Relaxed structures from a DFT study of interstitial O near the interface of amorphous Al2O3 on amorphous InGaZn4O7

They can include metastable forms and reference structures, such as a clean host or a free molecule. Learned potentials proposed many of the starting structures, and made any amorphous part.

A periodic cell (Al52Ga11In11O156Zn44, charge -1, net moment 1 μB), relaxed in r2SCAN:
274
Lattice="11 0 0 0 11 0 0 0 25.5228" pbc="T T T"
Zn 3.534 4.352 0.048
Al 3.614 1.325 0.057
Zn 0.567 1.315 0.217
O 5.49 3.853 0.182
O 8.568 7.727 0.175
Al 10.679 4.547 0.347
Zn 2.24 6.944 0.383
Zn 5.075 8.596 0.378
Ga 6.643 0.478 0.524
Zn 10.518 7.862 0.478
O 7.037 9.715 0.561
In 7.566 5.791 0.685
O 3.204 8.809 0.797
O 2.984 5.572 1.437
O 6.002 7.185 1.431
Zn 8.621 2.264 1.471
O 3.944 1.845 1.713
O 10.432 1.526 1.84
O 6.867 1.333 2.133
O 7.757 3.948 2.069
O 10.849 4.439 2.137
O 0.869 7.576 2.103
In 7.753 8.434 2.119
In 5.693 3.168 2.285
Zn 4.454 6.494 2.389
O 8.653 6.559 2.549
Zn 1.347 5.669 2.585
Zn 2.368 8.879 2.643
Zn 10.756 10.859 2.803
O 9.555 9.339 2.926
O 1.69 10.656 3.012
Ga 3.057 0.926 3.08
Zn 0.334 2.743 3.175
O 4.848 4.85 3.321
In 8.94 4.79 3.642
Zn 10.492 7.677 3.56
O 3.807 7.896 3.617
O 6.962 9.591 3.627
O 2.161 2.41 3.81
Zn 6.301 0.625 3.893
O 4.405 10.967 3.858
O 5.527 2.51 4.376
O 1.958 5.451 4.441
Zn 5.304 8.91 4.446
Ga 8.648 10.017 4.576
O 10.196 3.331 4.704
In 3.416 3.816 4.697
O 10.286 0.151 4.772
Zn 5.739 5.701 4.824
O 0.912 8.35 4.87
O 9.961 6.263 5.002
Zn 2.602 7.298 5.064
O 7.569 4.989 5.279
Zn 0.966 10.285 5.31
O 7.699 0.44 5.359
O 6.333 7.346 5.538
In 0.379 4.798 5.734
O 8.922 8.598 5.712
Zn 4.301 0.418 5.764
Zn 9.456 1.566 5.921
Ga 8.105 6.846 5.894
O 4.66 4.63 6.102
O 2.443 0.19 6.199
In 6.47 3.204 6.196
O 5.216 9.739 6.198
O 1.863 3.565 6.609
In 10.709 7.907 6.619
O 3.274 7.777 6.798
O 5.43 1.437 7.014
Zn 1.569 1.635 7.027
Zn 6.727 10.801 6.963
O 8.236 2.46 7.168
Zn 5.344 8.159 7.257
O 0.588 6.138 7.397
O 0.67 9.546 7.4
Zn 2.714 9.568 7.513
O 10.741 1.486 7.569
O 8.759 6.909 7.694
Zn 4.718 5.103 7.981
Zn 2.388 6.758 8.15
O 6.287 4.044 8.208
Ga 1.995 3.848 8.479
O 5.6 6.767 8.532
O 6.867 9.65 8.504
Zn 4.309 1.185 8.575
Zn 9.761 2.876 8.564
Zn 0.033 10.872 8.663
O 2.617 2.135 8.82
Zn 7.089 2.387 8.827
Zn 7.314 5.655 8.86
Zn 10.24 5.724 8.915
O 3.889 10.309 8.876
O 3.123 5.154 9.057
In 8.468 8.512 9.226
O 0.385 3.992 9.325
O 8.792 4.494 9.343
O 2.215 7.925 9.612
O 9.549 10.216 9.781
O 5.757 1.442 9.922
O 8.642 2.096 10.143
O 10.332 7.268 10.097
Zn 5.777 10.258 10.124
O 1.197 -0.001 10.24
O 7.528 7.093 10.431
Zn 5.55 7.276 10.406
In 2.873 9.636 10.655
Ga 8.617 0.438 10.928
In 2.205 1.73 10.906
Ga 1.019 7.335 10.869
Ga 8.447 3.762 11.143
Zn 3.435 5.181 11.229
O 4.77 8.848 11.204
Ga 5.429 2.564 11.341
O 6.619 3.988 11.335
Zn 0.362 4.422 11.332
O 3.721 3.259 11.392
O 7.203 10.464 11.449
Zn 10.845 10.04 11.472
O 3.614 0.375 11.658
O 1.649 5.806 11.691
Zn 8.96 6.967 11.778
O 9.606 5.039 11.855
O 0.718 2.629 12.025
O 4.925 6.18 11.976
O 1.23 8.789 11.979
O 9.844 0.462 12.313
O 9.457 8.677 12.624
Zn 6.474 5.344 12.796
O 8.451 2.705 12.908
Zn 4.723 7.914 12.976
O 5.625 1.756 13.111
Ga 10.207 2.094 13.143
Zn 7.815 9.632 13.09
Al 4.122 0.674 13.291
O 7.998 6.283 13.597
Zn 0.073 8.579 13.722
Zn 1.608 3.05 13.864
O 3.047 1.821 13.97
Zn 9.771 5.5 13.964
O 3.031 7.71 13.964
Ga 7.122 2.446 14.144
Zn 4.34 3.328 14.073
O 10.782 3.88 14.065
O 6.31 8.41 14.057
O 2.801 4.624 14.249
O 4.253 10.176 14.215
O 6.21 4.113 14.388
Al 2.138 6.273 14.42
O 0.381 6.763 14.405
O 1.232 10.006 14.519
O 7.194 10.704 14.624
O 10.812 1.646 14.817
Al 2.813 9.249 14.841
Al 7.526 7.394 14.923
Al 5.736 9.828 15.239
Al 0.303 0.139 15.535
O 8.999 7.953 15.666
O 7.782 1.929 15.813
Al 10.726 3.428 15.807
O 9.701 10.479 15.942
Al 8.109 0.202 16.022
O 4.48 3.11 16.087
Al 6.029 4.862 16.082
O 10.055 5.182 16.139
O 4.377 5.585 16.138
O 1.519 3.246 16.219
Al 3.017 4.306 16.207
O 1.939 6.063 16.242
O 6.742 6.487 16.169
Al 0.188 6.637 16.345
O 5.333 0.191 16.545
O 3.276 8.923 16.468
O 0.55 8.467 16.698
O 6.284 8.905 16.677
Al 9.826 8.941 16.833
O 0.983 0.531 17.03
O 7.505 4.281 17.009
Al 4.831 1.766 17.143
O 9.897 2.866 17.24
Al 1.628 2.015 17.521
Al 8.011 2.638 17.526
Al 3.474 6.283 17.547
Al 8.839 5.495 17.564
Al 2.033 8.79 17.652
Al 6.384 7.44 17.77
O 7.705 10.94 17.756
O 10.176 6.843 17.878
Al 6.042 10.207 17.94
O 3.279 1.53 17.986
O 3.091 4.578 18.031
O 6.172 2.392 18.189
O 4.99 6.541 18.488
O 7.665 6.508 18.57
O 2.434 7.301 18.551
O 9.608 9.405 18.562
O 2.123 10.006 18.892
O 1.104 2.885 18.97
O 8.817 1.845 19.06
Al 10.216 3.044 19.085
O 9.22 4.57 19.142
O 5.966 8.808 19.081
Al 8.965 0.044 19.206
O 5.035 0.111 19.291
Al 3.25 0.308 19.265
Al 10.166 7.878 19.306
Al 2.499 4.088 19.595
Al 5.75 3.069 19.736
O 6.442 4.647 20.128
O 1.129 5.3 20.056
Al 8.133 5.618 20.136
Al 5.202 5.9 20.108
O 3.962 3.042 20.175
O 0.645 8.272 20.176
O 10.618 0.198 20.348
Al 2.029 6.973 20.298
Al 1.066 10.037 20.434
O 9.15 7.136 20.455
O 3.567 5.543 20.639
Al 5.042 8.612 20.571
O 7.765 10.781 20.557
Al 6.089 0.285 20.751
O 2.389 0.373 20.808
O 10.515 3.019 20.949
O 3.311 8.31 20.979
O 5.955 1.997 21.144
O 5.848 7.133 21.215
Al 0.515 4.384 21.412
Al 10.731 1.432 21.677
O 5.331 9.968 21.66
Al 4.339 2.557 21.875
O 9.488 9.25 21.926
O 2.127 3.762 22.013
O 8.409 5.552 22.007
O 1.835 6.615 22.14
Al 9.036 7.35 22.166
Al 8.371 10.598 22.231
O 1.008 9.949 22.38
Al 3.261 5.306 22.5
Al 2.352 0.261 22.572
O 9.225 1.175 22.581
O 3.974 1.092 22.779
O 4.701 4.037 22.83
Al 2.958 8.042 22.75
O 1.063 1.558 22.942
O 10.776 4.791 22.983
O 7.626 7.887 23.041
O 6.861 0.306 23.09
Al 5.962 7.186 23.092
O 4.198 6.794 23.171
Al 8.941 4.602 23.345
O 10.443 7.444 23.286
O 7.526 3.394 23.422
Al 10.694 9.242 23.408
Al 5.081 10.548 23.39
O 3.28 9.809 23.509
Al 7.884 1.692 23.604
Al 1.628 3.225 23.749
Al 0.82 6.316 23.664
O 8.986 9.902 23.904
Al 6.011 4.206 24.028
O 2.27 5.048 24.085
O 5.748 8.837 24.105
O 6.516 5.861 24.237
O 1.933 7.838 24.24
Al 7.67 8.831 24.563
O 3.008 2.697 24.745
Al 2.135 9.543 25.027
O 5.045 0.388 25.105
O 0.39 3.129 25.101
O 9.07 4.72 25.132
O 0.303 9.506 25.121
O 8.039 1.454 25.314
O 0.348 6.114 25.442
O 2.175 0.291 25.515

A periodic cell (Al52Ga11In11O156Zn44, charge +1, net moment 1 μB), relaxed in r2SCAN:
274
Lattice="11 0 0 0 11 0 0 0 25.5228" pbc="T T T"
O 2.206 0.307 0.053
Al 3.644 1.34 0.1
Zn 3.623 4.405 0.083
Zn 0.581 1.337 0.19
O 5.583 3.934 0.19
O 8.558 7.738 0.173
Zn 2.248 6.942 0.346
Al 10.681 4.592 0.351
Zn 10.516 7.899 0.438
Zn 5.091 8.63 0.397
Ga 6.663 0.497 0.518
O 6.997 9.72 0.599
In 7.558 5.795 0.668
O 3.206 8.814 0.786
Zn 8.646 2.298 1.43
O 6.022 7.188 1.437
O 3.001 5.607 1.45
O 3.996 1.87 1.744
O 10.449 1.555 1.834
O 6.904 1.361 2.128
O 7.786 3.976 2.078
O 10.851 4.487 2.144
O 0.867 7.6 2.068
In 7.753 8.441 2.137
In 5.731 3.188 2.3
Zn 4.473 6.516 2.395
Zn 1.359 5.707 2.584
O 8.719 6.603 2.577
Zn 2.356 8.883 2.63
Zn 10.735 10.9 2.814
O 9.547 9.366 2.969
Ga 3.066 0.944 3.075
O 1.69 10.672 3.061
Zn 0.351 2.788 3.162
O 4.893 4.871 3.335
Zn 10.487 7.673 3.511
In 8.963 4.819 3.649
O 3.802 7.903 3.625
O 6.965 9.561 3.682
Zn 6.352 0.592 3.837
O 2.175 2.435 3.81
O 4.437 10.962 3.809
O 5.487 2.484 4.415
O 1.95 5.464 4.449
Zn 5.245 8.978 4.444
Ga 8.674 10.003 4.626
O 10.223 3.372 4.715
In 3.434 3.857 4.667
O 10.305 0.16 4.807
Zn 5.755 5.764 4.844
O 0.954 8.371 4.809
O 9.964 6.315 5.062
Zn 2.627 7.286 5.081
Zn 1.068 10.331 5.213
O 7.577 5.013 5.282
O 7.686 0.429 5.362
O 6.38 7.391 5.585
Zn 4.372 0.615 5.66
In 0.383 4.842 5.772
Zn 9.458 1.592 5.897
Ga 8.151 6.856 5.943
O 8.943 8.644 5.853
O 2.511 0.314 6.13
O 4.663 4.665 6.098
In 6.477 3.25 6.181
O 5.008 9.765 6.224
In 10.805 7.969 6.57
O 1.863 3.626 6.667
O 3.293 7.693 6.839
Zn 6.654 10.774 6.896
Zn 1.571 1.696 6.974
O 5.46 1.456 7.067
O 8.234 2.481 7.14
Zn 5.413 8.133 7.242
Zn 2.979 9.632 7.281
O 0.877 9.536 7.359
O 0.564 6.196 7.47
O 10.76 1.529 7.562
O 8.713 6.843 7.774
Zn 4.68 5.116 7.978
O 6.243 4.018 8.219
Zn 2.353 6.831 8.246
O 6.779 9.555 8.381
Zn 9.731 2.891 8.519
Ga 1.992 3.866 8.527
Zn 0.107 10.853 8.51
Zn 4.26 1.201 8.567
O 5.6 6.741 8.552
Zn 7.006 2.328 8.769
O 2.606 2.156 8.891
Zn 7.295 5.595 8.858
O 3.885 10.305 8.898
Zn 10.212 5.753 8.973
O 3.122 5.161 9.148
In 8.348 8.461 9.191
O 0.408 4.04 9.41
O 8.794 4.447 9.361
O 9.59 10.113 9.588
O 5.725 1.345 9.939
O 2.21 7.765 9.873
Zn 5.68 10.175 9.998
O 8.611 2.001 10.057
O 1.219 10.998 10.159
Zn 5.514 7.246 10.408
O 10.285 7.163 10.363
O 7.499 7.048 10.467
In 2.856 9.6 10.625
Ga 8.563 0.298 10.675
In 2.173 1.719 10.965
Ga 8.436 3.633 11.103
Ga 0.972 7.254 11.095
Zn 3.437 5.113 11.214
O 4.734 8.818 11.219
Zn 10.899 10.092 11.246
O 7.253 10.176 11.178
O 6.613 3.843 11.312
Ga 5.417 2.428 11.383
Zn 0.403 4.35 11.375
O 3.72 3.184 11.522
O 3.441 0.278 11.795
Zn 8.861 6.896 11.844
O 9.614 4.866 11.853
O 1.657 5.763 12.04
O 4.907 6.123 11.955
O 0.619 2.557 12.094
O 0.986 8.801 12.084
O 9.645 0.185 12.189
Zn 6.409 5.214 12.728
O 8.452 2.547 12.896
Ga 10.128 1.787 13.037
Zn 4.732 7.847 12.98
Zn 7.698 9.782 12.988
O 5.602 1.564 13.113
Al 4.041 0.547 13.403
O 8.986 8.362 13.367
O 7.957 6.058 13.565
Zn 10.882 8.574 13.719
Zn 9.66 5.171 13.791
O 2.983 7.557 13.84
Zn 4.26 3.26 13.977
Al 1.992 6.086 14.006
O 6.31 8.446 14.032
Zn 1.442 2.737 14.15
O 3.076 1.711 14.187
Ga 7.103 2.322 14.152
O 2.708 4.455 14.205
O 6.162 3.989 14.272
O 0.222 6.665 14.278
O 0.105 1.201 14.4
O 4.171 10.038 14.358
O 10.624 3.764 14.488
Al 7.724 7.478 14.65
O 7.199 10.788 14.607
O 1.188 9.604 14.802
Al 2.82 8.934 14.922
Al 5.768 9.844 15.213
Al 0.312 10.952 15.535
O 7.857 1.96 15.848
Al 5.924 4.832 15.924
O 4.366 5.708 15.962
O 1.883 6.027 16.027
O 6.829 6.491 15.98
O 9.657 10.348 15.961
Al 8.111 0.235 16.051
O 4.588 3.256 16.09
Al 3.023 4.409 16.112
Al 0.254 6.706 16.101
O 8.964 7.64 16.078
Al 10.8 3.837 16.212
O 1.537 3.261 16.262
O 5.385 0.26 16.525
O 3.153 8.424 16.57
O 10.128 5.462 16.674
O 6.27 8.977 16.664
O 7.497 4.347 16.833
Al 8.339 5.952 16.931
O 0.93 0.502 17.007
Al 9.711 8.932 17.023
Al 4.93 1.866 17.097
O 0.338 8.22 17.07
O 9.956 2.879 17.349
Al 3.43 6.505 17.323
Al 1.731 1.934 17.422
Al 8.073 2.781 17.561
Al 6.296 7.575 17.742
Al 1.931 8.682 17.839
O 7.721 10.95 17.765
O 3.375 1.514 17.881
O 3.106 4.714 17.908
Al 6.044 10.308 17.966
O 6.245 2.494 18.18
O 4.944 6.628 18.361
O 7.687 6.685 18.443
O 2.367 7.186 18.61
O 9.478 9.419 18.695
O 2.261 10.066 18.845
O 1.267 2.76 18.911
O 8.824 1.861 19.094
O 5.911 8.878 19.051
Al 8.886 0.104 19.243
Al 10.466 2.639 19.16
O 5.123 0.226 19.338
Al 3.357 0.408 19.269
O 8.639 4.449 19.265
Al 2.537 4.109 19.431
O 9.938 4.452 19.506
Al 5.739 3.137 19.726
O 6.33 4.777 20.028
Al 5.083 5.997 19.997
O 3.944 3.078 20.096
O 1.207 5.182 20.087
Al 10.013 8.529 20.093
O 10.692 0.244 20.187
Al 7.868 5.884 20.157
O 0.74 8.412 20.186
Al 2.038 6.901 20.328
O 9.199 7.066 20.419
Al 1.199 10.162 20.382
O 3.551 5.587 20.646
Al 5.047 8.678 20.571
O 7.743 10.788 20.589
O 2.456 0.435 20.813
Al 6.115 0.39 20.899
O 10.756 2.775 21
O 3.332 8.325 20.972
O 5.92 7.16 21.1
O 5.933 2.123 21.158
Al 0.618 4.236 21.435
O 9.531 9.202 21.672
O 5.296 10.007 21.668
Al 10.858 1.199 21.812
Al 4.249 2.66 21.864
O 8.313 5.607 22.025
O 2.263 3.711 22.104
O 1.842 6.631 22.137
Al 9.016 7.316 22.189
O 0.823 10.261 22.338
Al 8.375 10.459 22.262
Al 3.304 5.324 22.521
Al 2.394 0.343 22.612
O 9.266 1.07 22.559
Al 2.992 8.052 22.743
O 4.008 1.155 22.777
O 4.742 4.1 22.827
O 10.776 4.803 22.907
O 6.836 0.343 23.003
O 7.617 7.994 22.981
O 1.146 1.605 23.095
O 4.243 6.829 23.119
Al 5.993 7.22 23.073
Al 8.95 4.613 23.311
O 10.441 7.499 23.254
O 7.579 3.383 23.381
Al 10.591 9.327 23.391
Al 5.078 10.581 23.401
O 3.219 9.859 23.469
Al 7.933 1.665 23.556
Al 0.815 6.348 23.636
Al 1.711 3.258 23.842
O 8.947 9.937 23.934
Al 6.072 4.226 23.999
O 2.303 5.101 24.107
O 5.738 8.87 24.103
O 6.554 5.898 24.199
O 1.948 7.87 24.21
Al 7.686 8.88 24.581
O 3.094 2.747 24.816
Al 2.127 9.567 25.031
O 5.057 0.402 25.106
O 0.439 3.186 25.145
O 9.081 4.744 25.106
O 0.306 9.54 25.079
O 8.027 1.483 25.284
O 0.342 6.151 25.405

A periodic cell (Al52Ga11In11O156Zn44), relaxed in r2SCAN:
274
Lattice="11 0 0 0 11 0 0 0 25.5228" pbc="T T T"
O 2.21 0.308 0.077
Al 3.649 1.343 0.103
Zn 3.63 4.405 0.067
Zn 0.575 1.316 0.207
O 5.585 3.923 0.187
O 8.577 7.738 0.184
Al 10.7 4.58 0.363
Zn 2.278 6.941 0.352
Zn 10.536 7.899 0.443
Zn 5.107 8.634 0.385
Ga 6.684 0.498 0.524
O 7.023 9.723 0.6
In 7.572 5.801 0.653
O 3.224 8.815 0.8
Zn 8.654 2.307 1.444
O 6.034 7.19 1.437
O 3.016 5.601 1.457
O 3.999 1.874 1.751
O 10.452 1.553 1.853
O 6.91 1.366 2.135
O 7.792 3.987 2.08
O 0.879 7.602 2.087
In 7.764 8.442 2.136
O 10.864 4.481 2.156
In 5.735 3.193 2.294
Zn 4.485 6.52 2.395
Zn 1.368 5.71 2.585
O 8.737 6.612 2.594
Zn 2.369 8.883 2.637
Zn 10.747 10.895 2.822
O 9.554 9.371 2.971
Ga 3.071 0.944 3.078
O 1.698 10.669 3.073
Zn 0.355 2.785 3.175
O 4.9 4.875 3.337
Zn 10.488 7.673 3.522
O 3.811 7.9 3.636
In 8.967 4.824 3.657
O 6.967 9.566 3.677
Zn 6.349 0.601 3.845
O 2.179 2.431 3.819
O 4.438 10.966 3.822
O 5.497 2.494 4.411
O 1.956 5.462 4.454
Zn 5.26 8.972 4.454
Ga 8.674 10.008 4.622
O 10.224 3.371 4.723
In 3.441 3.855 4.665
O 10.307 0.163 4.813
O 0.949 8.368 4.83
Zn 5.756 5.765 4.851
O 9.969 6.307 5.075
Zn 2.624 7.289 5.088
Zn 1.058 10.325 5.236
O 7.579 5.017 5.288
O 7.687 0.429 5.366
O 6.38 7.393 5.59
Zn 4.366 0.594 5.678
In 0.39 4.839 5.776
O 8.945 8.642 5.833
Zn 9.462 1.59 5.907
Ga 8.151 6.861 5.95
O 4.659 4.668 6.099
O 2.506 0.3 6.151
In 6.479 3.249 6.183
O 5.03 9.765 6.23
In 10.792 7.964 6.59
O 1.864 3.614 6.667
O 3.29 7.705 6.844
Zn 6.667 10.777 6.911
Zn 1.57 1.685 6.998
O 5.456 1.456 7.067
O 8.233 2.479 7.141
Zn 5.421 8.146 7.255
Zn 2.955 9.626 7.311
O 0.852 9.541 7.376
O 0.575 6.191 7.47
O 10.757 1.52 7.574
O 8.728 6.874 7.776
Zn 4.678 5.113 7.982
O 6.247 4.027 8.208
Zn 2.358 6.831 8.251
O 6.797 9.552 8.394
Zn 9.729 2.89 8.525
Ga 1.987 3.867 8.526
Zn 4.261 1.202 8.574
O 5.589 6.744 8.55
Zn 0.094 10.85 8.552
Zn 7.005 2.343 8.781
O 2.613 2.165 8.904
Zn 7.291 5.611 8.867
O 3.887 10.304 8.905
Zn 10.207 5.755 8.966
O 3.118 5.161 9.147
In 8.38 8.482 9.24
O 8.788 4.457 9.346
O 0.396 4.037 9.394
O 9.596 10.146 9.648
O 5.721 1.351 9.94
O 2.204 7.788 9.862
Zn 5.69 10.185 10.006
O 8.595 2.016 10.055
O 1.234 0.021 10.177
O 10.27 7.186 10.327
Zn 5.503 7.267 10.402
O 7.487 7.045 10.464
In 2.857 9.608 10.644
Ga 8.57 0.334 10.739
In 2.188 1.735 10.988
Ga 8.427 3.647 11.099
Ga 0.948 7.292 11.077
Zn 3.415 5.122 11.221
O 4.74 8.832 11.236
O 7.256 10.19 11.19
O 6.599 3.865 11.264
Ga 5.434 2.427 11.398
Zn 0.399 4.365 11.362
Zn 10.926 10.215 11.354
O 3.737 3.193 11.551
O 3.46 0.285 11.803
O 9.607 4.887 11.835
Zn 8.855 6.901 11.847
O 4.889 6.136 11.929
O 1.637 5.788 11.999
O 0.647 2.596 12.104
O 0.989 8.834 12.073
O 9.656 0.307 12.233
Zn 6.413 5.246 12.677
O 8.407 2.598 12.882
Zn 4.712 7.826 12.997
Zn 7.624 9.731 12.998
O 5.647 1.523 13.097
Ga 10.122 1.928 13.142
O 8.971 8.361 13.273
Al 4.089 0.52 13.408
O 7.937 6.041 13.583
Zn 10.839 8.589 13.698
Zn 9.655 5.175 13.788
O 2.946 7.542 13.824
Zn 4.207 3.284 13.923
Al 1.922 6.09 14.001
Zn 1.493 2.675 14.145
O 6.293 8.374 14.069
O 3.136 1.688 14.196
Ga 7.075 2.385 14.156
O 6.051 4.011 14.181
O 2.654 4.456 14.168
O 0.139 6.647 14.173
O 0.194 1.139 14.344
O 10.525 3.63 14.402
O 4.164 9.998 14.36
O 7.181 10.694 14.638
Al 7.741 7.435 14.705
O 1.159 9.546 14.826
Al 2.8 8.896 14.932
Al 5.748 9.793 15.245
Al 0.329 10.941 15.541
O 7.864 1.91 15.792
Al 5.823 4.834 15.853
O 4.304 5.768 15.926
O 1.727 6.005 15.938
O 9.104 7.705 15.944
Al 8.099 0.2 16.047
Al 0.08 6.737 16.021
O 9.675 10.384 15.993
O 4.535 3.297 16.084
Al 10.766 3.788 16.13
Al 2.935 4.471 16.082
O 6.873 6.483 16.061
O 1.508 3.253 16.218
O 5.34 0.255 16.542
O 10.02 5.391 16.505
O 7.332 4.197 16.579
O 3.153 8.39 16.579
O 6.276 8.961 16.699
O 0.986 0.484 16.994
Al 9.729 8.941 17.027
Al 4.887 1.89 17.091
Al 8.262 5.664 17.058
O 0.333 8.179 17.11
O 9.983 2.81 17.289
Al 1.676 1.964 17.441
Al 3.514 6.521 17.386
Al 8.047 2.768 17.536
Al 6.374 7.554 17.779
O 7.704 10.957 17.772
O 3.336 1.561 17.91
O 3.057 4.764 17.872
Al 1.922 8.653 17.854
Al 6.026 10.303 17.977
O 6.217 2.487 18.183
O 5.046 6.545 18.389
O 8.417 4.377 18.512
O 7.789 6.715 18.452
O 2.453 7.203 18.651
O 9.491 9.441 18.701
O 1.21 2.851 18.896
O 2.263 10.046 18.854
O 8.84 1.868 19.097
Al 10.374 2.845 19.148
O 5.882 8.866 19.071
Al 8.9 0.12 19.243
O 5.106 0.22 19.335
Al 3.34 0.401 19.252
Al 2.53 4.145 19.404
O 9.566 4.503 19.439
Al 5.772 3.163 19.737
Al 8.191 5.643 20.035
O 3.962 3.146 20.083
O 6.452 4.77 20.114
O 1.203 5.215 20.102
Al 5.201 6.002 20.076
Al 10.027 8.529 20.09
O 0.753 8.391 20.167
O 10.718 0.209 20.269
Al 2.064 6.925 20.355
O 9.268 7.046 20.427
Al 1.233 10.126 20.431
Al 5.013 8.705 20.599
O 7.751 10.804 20.594
O 3.603 5.631 20.664
O 2.471 0.442 20.813
Al 6.112 0.398 20.875
O 10.727 2.868 20.98
O 3.292 8.38 21.018
O 5.912 2.12 21.159
O 5.847 7.23 21.195
Al 0.667 4.259 21.455
O 9.547 9.192 21.678
O 5.29 10.045 21.678
Al 10.831 1.295 21.753
Al 4.221 2.678 21.854
O 8.418 5.544 22.01
O 2.297 3.699 22.108
O 1.858 6.622 22.161
Al 9.024 7.276 22.178
Al 8.406 10.471 22.257
O 0.949 10.109 22.374
Al 3.332 5.347 22.536
Al 2.401 0.321 22.61
O 9.276 1.095 22.559
O 3.994 1.175 22.794
O 4.753 4.107 22.832
Al 2.984 8.076 22.778
O 6.859 0.34 23.032
O 10.844 4.761 22.962
O 7.648 7.95 23.008
O 1.125 1.583 23.051
Al 5.99 7.239 23.083
O 4.23 6.85 23.193
Al 8.998 4.577 23.324
O 10.447 7.47 23.266
O 7.596 3.375 23.403
Al 10.621 9.296 23.381
Al 5.095 10.603 23.41
O 3.268 9.866 23.524
Al 7.946 1.659 23.574
Al 0.83 6.339 23.658
Al 1.7 3.25 23.839
O 8.976 9.936 23.927
Al 6.087 4.224 23.995
O 2.317 5.092 24.119
O 5.775 8.885 24.105
O 6.561 5.894 24.201
O 1.94 7.875 24.237
Al 7.715 8.878 24.573
O 3.077 2.74 24.823
Al 2.135 9.573 25.046
O 5.075 0.418 25.121
O 9.102 4.732 25.119
O 0.31 9.545 25.098
O 0.439 3.161 25.157
O 8.058 1.479 25.302
O 0.362 6.141 25.431
